Relaxed structures: amorphous SiO2/HfO2 with an oxide layer of 50% Rb and 50% Y

Each slab has the added oxide between SiO2 below and HfO2 above. Learned potentials melted, quenched and relaxed it. DFT then relaxed only its middle, for up to 12 steps.

A slab (Hf24O104Rb4Si24Y4), relaxed in r2SCAN:
160
Lattice="10.5 0 0 0 10.5 0 0 0 29" pbc="T T F"
O 2.121 7.28 5.049
O 0.8 4.905 5.065
O 0.813 2.128 5.41
O 10.127 7.461 5.42
O 3.674 9.359 5.354
O 4.831 1.484 5.458
O 3.021 3.514 5.526
Si 0.868 6.426 5.633
O 6.137 9.443 5.689
Si 1.425 3.586 5.813
O 0.05 10.174 5.823
Si 4.831 10.38 5.933
Si 3.241 7.932 6.021
Si 4.372 2.923 6.214
O 5.405 4.219 6.199
O 4.287 6.705 6.205
O 6.742 6.724 6.441
Si 9.913 8.779 6.373
Si 0.687 0.964 6.56
O 8.355 8.876 6.603
Si 6.857 8.357 6.685
Si 5.452 5.758 6.812
O 2.126 0.716 7.303
O 1.055 6.288 7.251
O 1.073 3.748 7.389
O 2.691 8.242 7.538
O 4.603 10.493 7.525
O 10.264 1.556 7.784
O 4.023 2.496 7.757
O 0.096 8.623 7.836
Si 1.317 7.613 8.141
Si 3.498 0.993 8.155
O 6.269 8.581 8.171
O 5.309 5.519 8.419
Si 0.381 2.865 8.543
Rb 6.793 2.454 9.278
O 9.61 3.558 9.276
O 7.75 0.014 9.393
Si 6.827 9.261 9.569
O 3.521 0.808 9.725
O 1.524 2.567 9.669
O 1.494 7.476 9.725
Si 4.554 5.523 9.869
O 3.164 4.616 9.993
O 4.081 7.038 10.121
O 9.275 5.97 10.33
O 7.586 8.025 10.316
Rb 10.208 10.084 10.371
O 5.488 9.626 10.467
Si 9.534 4.423 10.68
Si 2.079 3.677 10.782
Si 2.737 7.603 10.822
O 5.689 5.027 10.861
Si 4.112 10.304 10.88
O 2.947 9.201 11.085
O 0.603 4.276 11.252
Si 8.427 7.051 11.274
O 8.207 3.843 11.492
O 5.744 2.934 12.069
O 2.884 3.03 12.062
Si 6.725 4.596 12.076
O 9.517 7.893 12.106
O 4.264 0.747 12.177
O 7.469 6.142 12.185
O 2.359 6.858 12.155
Si 4.362 2.322 12.619
Y 0.634 7.271 13.355
O 6.279 4.701 13.674
O 0.722 4.943 13.963
O 4.081 2.354 14.229
O 1.127 9.104 14.285
Rb 8.669 1.193 14.57
O 8.69 4.21 14.552
Y 1.9 3.209 14.795
O 1.059 1.26 14.908
Si 7.124 4.364 15.004
Si 9.99 5.086 15.025
O 9.66 6.677 15.017
Si 1.285 10.221 15.446
O 6.658 2.88 15.525
Rb 4.751 7.833 15.459
Hf 4.865 2.488 16.231
O 6.883 5.435 16.169
O 2.711 10.082 16.231
O 3.333 3.745 16.286
Y 8.793 8.181 16.347
O 7.087 9.48 16.284
O 0.058 4.447 16.37
O 10.394 9.904 16.412
O 4.96 0.912 17.467
O 8.62 6.559 17.913
O 5.337 3.558 17.995
O 1.486 6.221 18.086
O 5.113 6.252 18.078
O 4.94 8.909 18.134
O 1.577 0.912 18.241
O 8.53 3.871 18.224
Hf 6.605 10.036 18.154
O 1.459 3.63 18.329
Y 3.289 4.95 18.267
Hf 6.86 5.188 18.252
O 1.594 8.863 18.304
O 8.622 9.229 18.331
Hf 3.235 10.161 18.278
Hf 10.399 4.965 18.408
Hf 0.022 10.13 18.508
O 6.952 1.289 19.216
O 10.022 1.263 19.569
O 3.532 1.156 19.702
Hf 1.611 2.313 19.705
Hf 5.122 2.396 19.686
Hf 8.514 2.58 19.745
Hf 1.597 7.466 19.745
Hf 5.011 7.547 19.711
Hf 8.583 7.644 19.741
O 10.245 6.432 19.928
O 6.899 6.461 19.863
O 3.325 6.434 19.978
O 3.413 3.628 20.116
O 3.334 8.978 20.148
O 6.74 9.008 20.058
O 6.755 3.745 20.181
O 10.29 3.733 20.19
O 10.349 8.976 20.207
O 1.568 2.571 21.819
O 5.065 2.573 21.82
O 8.566 2.568 21.823
O 1.567 7.819 21.834
O 5.065 7.821 21.835
O 8.566 7.817 21.833
O 1.566 5.098 22.019
O 5.072 5.098 22.024
O 8.569 5.096 22.02
O 1.567 10.346 22.022
O 5.07 10.346 22.024
O 8.568 10.34 22.027
Hf 3.318 3.986 22.305
Hf 6.82 3.983 22.308
Hf 10.318 3.983 22.305
Hf 3.317 9.233 22.318
Hf 6.816 9.231 22.32
Hf 10.319 9.231 22.318
Hf 1.569 1.322 23.404
Hf 5.068 1.321 23.405
Hf 8.569 1.317 23.406
Hf 1.568 6.564 23.414
Hf 5.07 6.566 23.416
Hf 8.569 6.564 23.414
O 3.318 0.174 23.835
O 6.818 0.172 23.84
O 10.318 0.173 23.836
O 3.314 2.614 23.775
O 6.814 2.61 23.777
O 10.321 2.612 23.775
O 3.318 5.418 23.834
O 6.823 5.417 23.838
O 10.317 5.417 23.835
O 3.316 7.859 23.79
O 6.813 7.857 23.791
O 10.318 7.859 23.79

A slab (Hf24O104Rb4Si24Y4), relaxed in r2SCAN:
160
Lattice="10.5 0 0 0 10.5 0 0 0 29" pbc="T T F"
O 8.537 1.519 5.105
O 7.627 9.33 5.142
O 7.318 6.586 5.207
O 9.685 7.836 5.337
O 0.241 3.421 5.448
O 8.149 4.062 5.38
O 1.026 5.926 5.612
Si 7.677 0.293 5.836
Si 9.214 2.897 5.764
O 5.529 4.662 5.752
Si 8.112 7.9 5.772
Si 7.079 5.138 5.942
O 2.837 4.144 5.999
Si 1.261 4.443 6.249
Si 0.442 7.311 6.19
O 6.146 0.677 6.269
O 1.574 8.473 6.456
Si 4.309 4.074 6.678
O 4.557 2.524 6.99
O 8.451 0.153 7.254
O 9.367 2.627 7.362
O 7.882 7.853 7.393
O 7.405 5.312 7.534
Si 5.653 1.527 7.589
O 10.353 6.924 7.641
O 3.285 7.091 7.754
Si 2.449 8.462 7.839
O 0.984 4.418 7.869
Si 8.473 1.536 8.122
O 4.376 4.827 8.112
O 7.002 2.208 8.192
O 3.362 9.729 8.187
Si 7.291 6.694 8.382
O 5.745 7.101 8.53
Si 4.351 6.326 8.688
O 5.225 0.647 8.858
Si 0.156 7.417 9.139
O 1.504 8.326 9.153
O 9.213 0.914 9.444
Si 0.627 4.414 9.459
Si 3.951 10.464 9.529
O 9.56 8.519 9.614
O 4.729 3.258 9.869
O 0.533 6.04 9.94
O 7.818 6.486 9.901
O 1.932 3.585 10.046
O 9.824 3.743 10.047
Si 9.162 9.976 10.236
O 3.126 1.197 10.319
O 4.107 5.922 10.274
Si 3.266 2.824 10.496
O 4.227 9.302 10.589
O 7.635 9.887 10.766
Si 4.812 4.549 10.896
O 6.27 4.981 11.443
Si 7.133 6.458 11.421
O 10.199 10.142 11.475
O 6.039 7.628 11.552
Y 8.857 3.245 11.907
O 3.712 3.739 11.888
O 7.218 1.783 11.976
Si 4.929 8.734 11.984
Si 7.165 0.205 12.117
Rb 1.304 7.692 12.285
O 8.179 6.403 12.599
O 5.731 10.072 12.566
Si 9.84 0.141 13.006
O 3.85 8.243 13.006
O 10.025 1.724 13.101
O 8.264 10.225 13.262
Rb 2.943 0.506 13.588
O 9.566 4.231 13.596
O 0.324 9.768 13.932
Rb 3.452 5.619 14.116
Y 9.102 5.997 14.703
O 1.792 2.639 15.061
Y 10.157 2.86 15.232
O 0.778 5.857 15.289
Rb 6.376 10.344 15.561
Hf 10.338 9.468 15.9
O 9.512 0.814 15.954
O 9.033 8.044 15.982
O 1.443 8.237 16.104
O 3.792 1.275 16.191
Si 2.939 2.665 16.167
O 3.772 4.06 16.193
O 8.855 4.485 16.155
Si 1.164 6.719 16.581
O 2.463 6.337 17.543
O 2.369 2.655 17.75
O 0.004 6.517 17.79
O 7.606 2.784 17.933
O 10.27 2.89 17.906
O 7.692 9.625 17.942
O 4.929 6.302 18.044
O 7.817 6.255 18.035
O 10.327 9.597 17.978
O 4.983 9.668 17.967
O 2.514 9.732 18.102
Y 8.914 1.011 18.171
O 4.855 2.751 18.25
Hf 8.782 4.384 18.169
Hf 3.808 4.536 18.213
Hf 3.717 0.917 18.303
Hf 8.816 7.99 18.324
Hf 3.707 8.048 18.391
Hf 1.035 2.763 19.472
O 2.21 4.548 19.513
Hf 6.35 9.753 19.54
Hf 6.343 2.719 19.569
Hf 1.027 6.232 19.608
Hf 6.354 6.215 19.558
Hf 1.098 9.788 19.571
O 2.217 1.089 19.721
O 7.397 0.974 19.792
O 7.428 4.48 19.784
O 2.209 7.89 19.752
O 7.424 7.984 19.843
O 10.165 4.59 19.914
O 4.901 0.881 19.988
O 10.254 1.002 19.963
O 4.916 4.587 19.995
O 10.141 7.945 19.984
O 4.884 8.025 20.002
O 6.056 9.759 21.649
O 0.81 2.744 21.672
O 6.058 2.749 21.651
O 0.809 6.248 21.674
O 6.056 6.253 21.653
O 0.81 9.751 21.673
O 8.783 2.746 21.859
O 3.529 2.751 21.855
O 8.784 6.249 21.861
O 3.526 6.253 21.851
O 8.783 9.748 21.857
O 3.527 9.752 21.853
Hf 4.646 1.002 22.134
Hf 4.645 4.502 22.134
Hf 4.644 8.004 22.132
Hf 9.901 0.997 22.154
Hf 9.898 4.497 22.156
Hf 9.899 8 22.156
Hf 7.306 2.747 23.24
Hf 7.306 6.25 23.241
Hf 7.306 9.751 23.238
Hf 2.065 2.748 23.253
Hf 2.065 6.25 23.254
Hf 2.065 9.75 23.254
O 0.77 1.001 23.631
O 6.014 1.006 23.61
O 0.768 4.499 23.63
O 6.013 4.504 23.608
O 0.769 8.001 23.631
O 6.014 8.009 23.603
O 3.214 0.999 23.671
O 8.456 0.996 23.672
O 3.212 4.501 23.669
O 8.452 4.497 23.672
O 3.213 8 23.67
O 8.454 8 23.674

A slab (Hf24O104Rb4Si24Y4), relaxed in r2SCAN:
160
Lattice="10.5 0 0 0 10.5 0 0 0 29" pbc="T T F"
O 0.289 7.352 5.019
O 8.168 8.371 5.018
O 5.524 9.154 5.149
O 7.539 0.433 5.178
O 8.546 5.795 5.227
O 2.95 8.216 5.224
O 7.878 3.098 5.553
Si 9.219 7.242 5.552
Si 7.068 9.426 5.619
O 3.415 0.221 5.88
O 9.895 1.526 5.946
O 10.325 4.081 5.924
Si 1.636 7.568 5.946
Si 4.06 9.236 5.879
Si 8.732 4.411 6.046
Si 8.265 1.59 6.055
O 1.94 2.366 6.073
Si 0.412 2.685 6.489
O 2.099 6.208 6.718
Si 2.875 1.327 6.923
O 1.203 8.597 7.135
O 9.375 7.399 7.17
O 7.112 9.356 7.251
O 4.313 8.902 7.43
O 7.849 1.303 7.633
O 4.19 2.051 7.569
O 8.316 4.594 7.59
Si 10.303 8.498 7.933
O 9.588 9.929 7.883
O 6.405 6.787 7.964
O 1.874 0.763 8.114
O 0.317 2.795 8.118
O 5.764 4.244 8.119
O 3.12 4.274 8.143
Si 2.657 5.803 8.193
Si 8.041 10.284 8.219
Si 6.989 5.261 8.337
Si 5.091 7.752 8.383
Si 4.426 3.384 8.472
O 3.954 6.67 8.649
Si 1.056 1.705 9.183
O 1.598 6.145 9.357
O 10.174 7.962 9.43
O 7.654 10.227 9.779
O 7.421 5.223 9.895
O 5.319 8.419 9.853
O 4.619 3.012 9.98
O 0.377 0.476 10.054
O 1.912 2.51 10.34
Si 0.765 7.159 10.292
O 1.56 8.436 10.939
O 5.942 1.168 11.226
Si 1.143 10.043 11.211
Si 7.174 0.1 11.305
O 0.003 6.202 11.315
Si 5.256 2.609 11.378
Si 6.944 5.243 11.428
Si 5.458 8.067 11.431
O 2.588 0.295 11.484
O 5.938 6.503 11.624
Si 2.449 1.905 11.814
O 9.796 3.502 11.865
O 6.194 3.855 11.878
O 6.633 9.138 11.958
Si 9.793 5.026 12.22
O 8.209 0.643 12.343
O 3.913 2.521 12.285
O 8.219 5.546 12.377
O 0.251 10.119 12.507
O 4.355 8.234 12.572
O 1.516 2.17 13.069
Y 9.861 1.702 13.253
Rb 9.127 8.179 13.251
Rb 3.213 5.452 13.359
O 0.05 5.454 13.617
Rb 2.092 9.331 14.291
Y 5.535 8.847 14.389
O 9.761 3.324 14.972
O 9.891 0.178 15.114
Si 10.22 4.832 15.099
O 4.497 10.477 15.128
O 4.344 7.437 15.487
O 7.435 8.524 15.719
O 9.317 6.003 15.845
Rb 1.609 2.093 15.943
O 1.111 5.09 15.98
O 7.114 0.857 16.205
Hf 8.627 10.121 16.366
Hf 5.231 0.856 16.715
O 4.32 2.594 16.74
O 1.87 8.221 17.028
Y 7.826 6.963 17.197
Hf 0.536 6.527 17.3
Hf 3.898 7.629 17.349
O 9.734 8.266 17.281
O 4.965 9.353 17.655
O 5.345 6.132 17.805
Y 4.049 4.15 18.135
O 2.512 5.925 18.129
O 9.509 0.184 18.177
O 2.153 0.323 18.228
O 9.555 5.603 18.375
Hf 0.701 9.433 18.386
O 5.852 0.928 18.761
O 5.922 4.046 19.183
O 6.866 7.816 19.205
O 0.958 7.789 19.432
O 0.029 2.655 19.605
Hf 5.693 9.456 19.566
O 3.791 2.588 19.742
O 4.16 7.777 19.653
Hf 9.484 4.389 19.926
Hf 5.891 6.086 19.869
Hf 2.512 1.13 19.988
Hf 9.273 1.112 19.971
Hf 5.991 2.315 20.134
O 7.988 2.687 20.062
Hf 2.39 6.575 20.089
O 0.607 0.022 20.385
O 0.76 5.211 20.519
O 4.039 5.31 20.48
O 7.68 5.318 20.526
O 4.046 10.43 20.507
O 7.489 10.462 20.483
O 2.365 1.28 22.128
O 5.861 1.277 22.127
O 9.364 1.275 22.127
O 2.357 6.528 22.123
O 5.864 6.525 22.125
O 9.366 6.525 22.125
O 2.362 4.002 22.318
O 5.864 4 22.318
O 9.364 3.997 22.314
O 5.863 9.25 22.317
O 9.364 9.249 22.316
O 2.364 9.254 22.319
Hf 0.612 5.119 22.607
Hf 4.113 5.117 22.606
Hf 7.615 5.117 22.607
Hf 0.614 10.37 22.61
Hf 4.114 10.37 22.611
Hf 7.614 10.367 22.609
Hf 2.363 2.534 23.711
Hf 5.863 2.532 23.71
Hf 9.363 2.533 23.709
Hf 2.362 7.782 23.707
Hf 5.863 7.782 23.706
Hf 9.364 7.782 23.707
O 0.613 1.242 24.082
O 4.114 1.243 24.083
O 7.613 1.241 24.078
O 0.611 3.684 24.136
O 4.112 3.684 24.136
O 7.615 3.683 24.137
O 0.613 6.491 24.08
O 4.109 6.492 24.074
O 7.615 6.491 24.077
O 0.612 8.933 24.137
O 4.114 8.932 24.136
O 7.612 8.932 24.136

A slab (Hf24O104Rb4Si24Y4), relaxed in r2SCAN:
160
Lattice="10.5 0 0 0 10.5 0 0 0 29" pbc="T T F"
O 8.62 4.161 5.022
O 5.714 4.137 5.214
O 0.747 5.16 5.18
O 2.702 7.331 5.307
O 5.277 7.773 5.494
O 3.892 2.138 5.642
O 7.341 6.293 5.631
Si 7.195 4.681 5.692
Si 10.064 4.243 5.841
O 3.81 9.864 5.819
O 3.202 4.806 5.93
Si 2.022 5.938 5.897
Si 4.367 3.67 6.065
Si 3.845 8.242 6.062
O 0.061 2.708 6.191
Si 6.628 7.547 6.348
O 7.486 8.92 6.28
O 9.301 0.423 6.46
Si 3.911 0.792 6.6
Si 8.727 9.537 7.111
O 7.202 4.192 7.23
O 9.757 8.275 7.193
Si 9.943 1.676 7.315
O 9.688 4.899 7.293
O 1.394 6.51 7.279
O 2.667 0.768 7.611
O 5.21 1.019 7.596
O 4.679 3.568 7.654
O 3.847 7.892 7.666
O 6.277 7.185 7.915
Si 0.535 7.675 8
Si 8.517 4.153 8.15
O 1.433 8.998 8.244
O 8.979 2.593 8.267
O 0.371 0.977 8.446
Si 1.675 0.043 8.648
Si 5.148 2.332 8.582
O 8.257 10.079 8.562
Si 4.896 7.31 8.772
O 4.107 6.007 9.325
O 6.465 2.85 9.414
O 8.386 5.052 9.42
O 0.055 7.122 9.441
O 2.237 3.984 9.482
O 4.309 1.683 9.832
O 2.16 0.293 10.165
Si 3.04 5.094 10.204
O 5.31 8.065 10.162
Si 8.345 10.185 10.172
O 7.781 8.739 10.582
O 7.606 1.007 10.839
Rb 0.377 2.624 10.763
O 9.836 10.211 10.807
Si 6.91 2.493 10.94
Si 3.453 0.912 10.978
Si 8.298 5.21 10.995
O 1.969 6.128 11.04
Si 0.467 6.728 10.956
Si 6.592 7.825 11.123
O 7.088 6.265 11.214
O 7.98 3.656 11.482
O 4.026 4.562 11.452
O 9.791 5.663 11.489
O 0.431 8.041 11.908
O 3.06 2.163 12.047
O 5.714 2.531 12.02
O 3.948 10.302 12.001
Si 10.295 9.507 12.238
Si 4.277 3.272 12.41
O 6.37 8.313 12.652
O 0.756 0.015 13.007
O 8.9 9.276 13.085
Rb 3.897 6.678 13.402
Si 7.686 8.34 13.658
O 8.149 6.803 13.788
Y 2.784 10.498 13.887
O 4.22 3.641 13.95
Rb 8.342 1.324 14.456
Rb 1.507 3.202 14.494
O 6.989 3.856 14.878
O 2.647 8.74 14.965
O 7.205 9.038 15.02
Hf 8.147 5.337 15.113
O 10.015 4.897 15.387
O 3.7 1.254 15.518
O 2.254 5.932 15.84
Y 5.237 2.994 15.934
O 4.814 7.494 16.111
O 1.031 1.034 16.265
O 7.497 6.531 16.54
O 6.64 1.472 16.591
Hf 2.867 7.71 16.609
Hf 6.427 8.307 16.707
Hf 0.702 5.456 16.893
Hf 2.752 0.861 17.245
O 0.937 7.197 17.744
O 2.138 9.483 17.657
Y 10.391 0.07 17.844
O 1.484 3.929 17.758
O 5.585 4.433 17.787
O 8.241 9.43 17.774
O 8.533 4.175 17.905
O 5.372 9.752 17.856
O 4.028 2.206 18.181
Hf 6.968 0.602 18.255
Hf 7.244 5.612 18.386
O 8.901 1.402 18.648
O 3.624 7.447 18.694
O 6.47 7.492 18.754
O 1.436 1.331 18.911
O 8.857 6.584 19.222
Hf 5.041 3.392 19.411
Y 1.713 8.238 19.535
O 6.588 2.052 19.566
Hf 8.509 3.101 19.574
Hf 1.596 3.164 19.555
Hf 8.43 8.403 19.609
Hf 4.92 8.669 19.571
O 10.228 9.351 19.856
O 10.315 3.936 20.092
O 3.285 4.184 20.108
O 6.863 4.51 20.1
O 6.803 9.672 20.126
O 3.318 9.663 20.179
O 1.539 3.104 21.749
O 5.037 3.109 21.746
O 8.546 3.104 21.749
O 1.542 8.353 21.757
O 5.041 8.358 21.754
O 8.55 8.352 21.757
O 5.039 0.383 21.946
O 1.54 5.632 21.95
O 5.042 5.636 21.942
O 8.543 5.632 21.946
O 1.538 0.381 21.952
O 8.542 0.379 21.951
Hf 3.291 4.521 22.23
Hf 6.791 4.522 22.23
Hf 10.291 4.519 22.234
Hf 3.288 9.77 22.239
Hf 6.79 9.77 22.238
Hf 10.291 9.767 22.243
Hf 1.539 1.858 23.337
Hf 5.038 1.859 23.331
Hf 8.54 1.856 23.335
Hf 1.542 7.104 23.341
Hf 5.043 7.105 23.336
Hf 8.544 7.103 23.34
O 3.288 3.154 23.705
O 6.788 3.153 23.701
O 10.289 3.152 23.71
O 3.29 8.401 23.713
O 6.793 8.401 23.71
O 10.294 8.399 23.719
O 3.29 0.713 23.761
O 6.787 0.712 23.759
O 10.288 0.711 23.765
O 3.295 5.959 23.758
O 6.792 5.959 23.757
O 10.291 5.957 23.762

A slab (Hf24O104Rb4Si24Y4), relaxed in r2SCAN:
160
Lattice="10.5 0 0 0 10.5 0 0 0 29" pbc="T T F"
O 6.755 5.609 5.113
O 3.919 6.022 5.103
O 9.316 6.219 5.12
O 10.026 8.776 5.119
O 8.464 3.611 5.287
O 1.366 6.71 5.285
O 8.96 0.891 5.502
Si 8.218 5.173 5.686
Si 10.4 7.28 5.687
O 2.693 2.35 5.8
Si 5.292 5.45 5.786
O 5.055 3.831 5.854
O 0.951 0.298 5.967
Si 9.948 10.167 5.969
Si 2.692 6.386 6.137
Si 8.991 2.382 6.206
O 4.995 1.237 6.494
Si 4.161 2.634 6.471
O 0.071 2.704 6.478
Si 1.38 1.749 6.565
O 3.12 7.67 7.031
O 5.299 9.043 7.105
O 2.547 5.173 7.23
O 5.401 6.365 7.153
O 8.339 5.241 7.305
O 10.437 7.407 7.318
O 9.418 9.768 7.468
Si 5.199 0.071 7.62
O 8.08 2.36 7.56
Si 4.609 7.704 7.688
O 3.86 3.095 7.993
O 1.715 1.569 8.128
O 6.625 0.3 8.328
Si 9.597 8.398 8.317
O 3.906 0.121 8.598
Si 3.162 4.442 8.558
O 8.208 7.57 8.587
Si 8.342 5.941 8.746
Si 7.448 1.61 8.805
Si 2.881 1.232 9.294
O 4.871 7.597 9.308
O 6.398 2.668 9.417
O 4.345 5.14 9.362
O 6.89 5.63 9.389
O 1.999 4.21 9.667
O 9.467 5.376 9.705
O 10.23 8.632 9.797
Si 5.46 6.151 9.886
O 8.438 1.121 9.994
O 3.995 2.047 10.227
O 1.935 0.781 10.53
Si 5.506 2.256 10.706
Rb 2.598 8.492 11.123
O 7.966 9.28 11.114
Si 7.754 0.398 11.302
O 6.197 0.892 11.336
Si 1.843 4.503 11.336
Si 9.403 5.418 11.346
Si 9.425 8.551 11.254
O 5.658 6.115 11.5
O 9.322 7.01 11.704
O 5.652 3.46 11.759
O 0.225 4.633 11.753
O 2.606 5.782 11.831
O 8.028 4.76 11.944
O 2.283 3.088 12.041
Si 2.077 1.46 12.077
Si 6.401 4.833 12.235
O 10.278 9.358 12.362
O 8.497 0.791 12.675
O 0.584 1.299 12.711
O 3.172 0.695 12.916
Si 9.967 0.271 13.213
O 6.173 4.904 13.799
Rb 3.944 6.52 14.198
Rb 4.487 2.599 14.553
O 9.995 0.008 14.778
O 9.522 2.99 14.987
O 9.565 5.862 14.995
Y 7.906 4.44 15.066
Rb 2.262 10.386 15.247
Y 0.583 4.338 15.753
O 2.128 2.675 16.197
O 2.186 5.901 16.192
Y 9.153 1.388 16.336
O 7.171 2.698 16.391
O 7.271 6.003 16.513
Y 9.108 7.283 16.521
O 8.115 9.396 16.843
O 10.325 3.055 17.605
O 10.364 5.58 17.594
O 0.406 0.554 18.038
O 3.006 0.595 18.008
Hf 1.76 2.333 18.046
Hf 1.804 6.324 18.01
O 0.416 8.079 18.045
O 3.041 8.076 17.99
O 5.729 0.771 18.13
O 5.298 4.311 18.192
O 5.836 7.889 18.225
Hf 6.691 2.673 18.307
Hf 6.706 5.937 18.399
Hf 6.992 9.639 18.41
O 8.23 1.345 18.589
O 2.023 4.325 18.63
Hf 1.858 9.569 18.606
O 8.341 7.04 18.766
O 7.979 4.257 18.941
Hf 9.996 4.336 19.205
Hf 9.727 0.746 19.718
Hf 4.356 0.796 19.685
O 3.146 2.448 19.719
Hf 3.968 4.322 19.748
O 3.176 6.207 19.676
Hf 4.378 7.872 19.679
Hf 9.77 7.879 19.763
O 8.507 9.542 19.762
O 0.22 2.541 20.105
O 0.282 6.099 20.126
O 3.178 9.572 20.095
O 5.661 2.517 20.161
O 5.644 6.102 20.19
O 0.506 9.591 20.204
O 5.698 9.602 20.184
O 4.465 0.824 21.826
O 9.716 0.829 21.823
O 4.469 4.325 21.826
O 9.719 4.33 21.825
O 4.471 7.83 21.829
O 9.723 7.822 21.827
O 1.74 0.824 22.019
O 6.99 0.825 22.023
O 1.744 4.325 22.021
O 6.994 4.326 22.02
O 1.749 7.824 22.02
O 6.996 7.823 22.022
Hf 0.626 2.575 22.307
Hf 5.876 2.576 22.31
Hf 0.628 6.075 22.31
Hf 5.88 6.074 22.311
Hf 0.629 9.573 22.306
Hf 5.877 9.573 22.311
Hf 3.212 0.823 23.409
Hf 8.461 0.825 23.408
Hf 3.212 4.322 23.41
Hf 8.463 4.325 23.41
Hf 3.215 7.823 23.411
Hf 8.465 7.824 23.41
O 2.063 2.572 23.836
O 4.503 2.574 23.778
O 7.313 2.576 23.837
O 9.754 2.577 23.776
O 2.065 6.075 23.84
O 4.506 6.072 23.779
O 7.316 6.074 23.839
O 9.757 6.074 23.782
O 2.064 9.573 23.835
O 4.506 9.575 23.784
O 7.315 9.573 23.837
O 9.755 9.577 23.774

A slab (Hf24O104Rb4Si24Y4), relaxed in r2SCAN:
160
Lattice="10.5 0 0 0 10.5 0 0 0 29" pbc="T T F"
O 10.09 9.16 5.129
O 9.346 1.275 5.213
O 10.116 6.56 5.198
O 9.196 4.045 5.344
O 2.081 8.043 5.438
Si 0.441 7.893 5.71
O 7.469 5.895 5.879
Si 9.2 10.285 5.904
Si 9.087 5.543 5.989
O 4.703 9.292 6.028
O 7.614 9.796 6.001
Si 9.341 2.633 6.133
O 5.853 1.203 6.195
O 4.55 5.86 6.185
Si 3.198 8.731 6.51
Si 6.062 10.117 6.54
O 5.995 3.833 6.656
Si 6.083 5.442 6.652
O 0.166 2.857 7.036
Si 6.465 2.39 7.138
O 8.076 2.392 7.113
O 2.293 9.936 7.104
O 10.027 10.475 7.31
Si 3.392 6.002 7.386
O 0.282 7.858 7.351
O 1.754 5.787 7.453
O 9.614 5.577 7.566
O 3.493 7.612 7.663
Si 1.002 10.329 8.004
O 6.267 6.156 8.095
Si 0.398 6.431 8.162
O 6.15 9.936 8.156
O 3.85 4.76 8.356
O 1.461 1.271 8.585
Si 0.568 2.601 8.578
O 6.029 2.026 8.656
O 1.435 3.775 9.227
Si 6.205 0.579 9.34
O 9.699 2.366 9.391
O 1.081 9.458 9.38
Si 2.958 4.248 9.685
Si 6.67 5.914 9.721
O 0.534 6.69 9.691
O 7.725 0.519 9.885
O 3.632 2.876 10.249
O 7.215 4.419 10.17
O 7.745 6.97 10.343
Si 8.954 1.392 10.448
Y 2.418 7.602 10.399
O 4.986 0.493 10.459
O 5.272 6.115 10.531
O 2.715 5.465 10.684
Si 1.053 10.173 10.891
O 2.315 0.689 10.96
Si 3.727 1.475 11.046
O 10.15 0.476 11.085
O 8.393 2.43 11.538
Rb 10.276 4.782 11.469
Si 7.261 3.646 11.649
O 4.14 8.053 11.841
O 1.339 8.909 11.789
O 5.847 2.929 11.927
Si 7.903 7.561 11.924
O 7.723 9.159 11.937
Si 4.988 6.674 12.053
O 6.426 7.15 12.646
O 3.896 1.6 12.656
O 9.037 6.891 12.812
O 7.712 4.487 12.892
Y 5.863 9.532 12.896
O 4.269 5.681 13.07
Si 5.239 2.335 13.344
Rb 1.409 6.844 13.492
Rb 10.119 1.751 13.661
O 6.104 1.063 13.822
O 4.81 3.511 14.342
O 0.103 4.67 14.482
Si 4.457 5.117 14.642
Y 8.398 5.598 14.664
O 6.053 9.076 14.923
O 5.698 5.893 15.317
O 3.022 5.307 15.357
O 8.563 0.709 15.481
Rb 3.105 0.076 15.607
Si 0.384 3.951 15.9
O 0.387 7.35 15.862
Hf 6.738 0.152 16.025
O 7.929 7.15 16.009
O 1.281 2.556 16.066
O 3.738 7.756 16.175
O 9.395 3.391 16.255
O 5.583 1.681 16.374
Hf 5.809 7.647 16.616
Hf 2.178 6.725 16.665
Hf 9.558 1.516 17.042
Hf 9.448 8.089 17.128
O 1.002 4.806 17.179
O 10.335 10.066 17.158
O 7.579 9.222 17.418
O 5.104 9.602 17.363
O 7.231 4.097 17.56
O 4.092 3.77 17.804
O 7.851 1.354 17.994
Hf 5.894 2.722 18.001
Hf 2.16 2.804 18.049
O 3.192 1.172 18.167
O 5.666 6.452 18.32
O 0.658 7.966 18.367
O 2.698 6.376 18.549
O 8.94 6.636 18.503
O 0.527 1.58 18.575
Hf 7.669 5.2 19.106
Hf 0.656 9.971 19.067
Hf 4.286 10.256 19.102
Hf 4.203 5.261 19.186
Y 0.463 5.813 19.246
O 5.774 1.164 19.347
Hf 7.414 10.274 19.252
O 2.298 4 19.677
O 5.885 4.088 19.747
O 9.318 4.249 19.686
O 2.488 9.415 19.691
O 9.288 9.491 19.688
O 5.904 9.1 19.784
O 0.603 5.252 21.349
O 0.608 0.004 21.352
O 4.119 -0.001 21.357
O 7.619 0.004 21.354
O 4.118 5.249 21.351
O 7.607 5.254 21.352
O 0.608 2.728 21.543
O 4.111 2.723 21.541
O 7.609 2.727 21.545
O 0.613 7.979 21.539
O 4.116 7.976 21.544
O 7.614 7.977 21.549
Hf 2.36 3.842 21.83
Hf 5.86 3.846 21.835
Hf 9.357 3.847 21.833
Hf 2.364 9.095 21.836
Hf 5.867 9.094 21.838
Hf 9.364 9.099 21.836
Hf 0.609 1.262 22.934
Hf 4.112 1.261 22.936
Hf 7.611 1.261 22.936
Hf 0.61 6.512 22.929
Hf 4.113 6.508 22.933
Hf 7.613 6.509 22.937
O 2.361 5.219 23.295
O 5.862 5.219 23.309
O 9.358 5.22 23.305
O 2.361 10.47 23.303
O 5.868 10.471 23.307
O 9.364 10.47 23.31
O 2.36 2.411 23.361
O 5.857 2.412 23.364
O 9.359 2.413 23.363
O 2.361 7.659 23.361
O 5.861 7.661 23.366
O 9.367 7.662 23.363
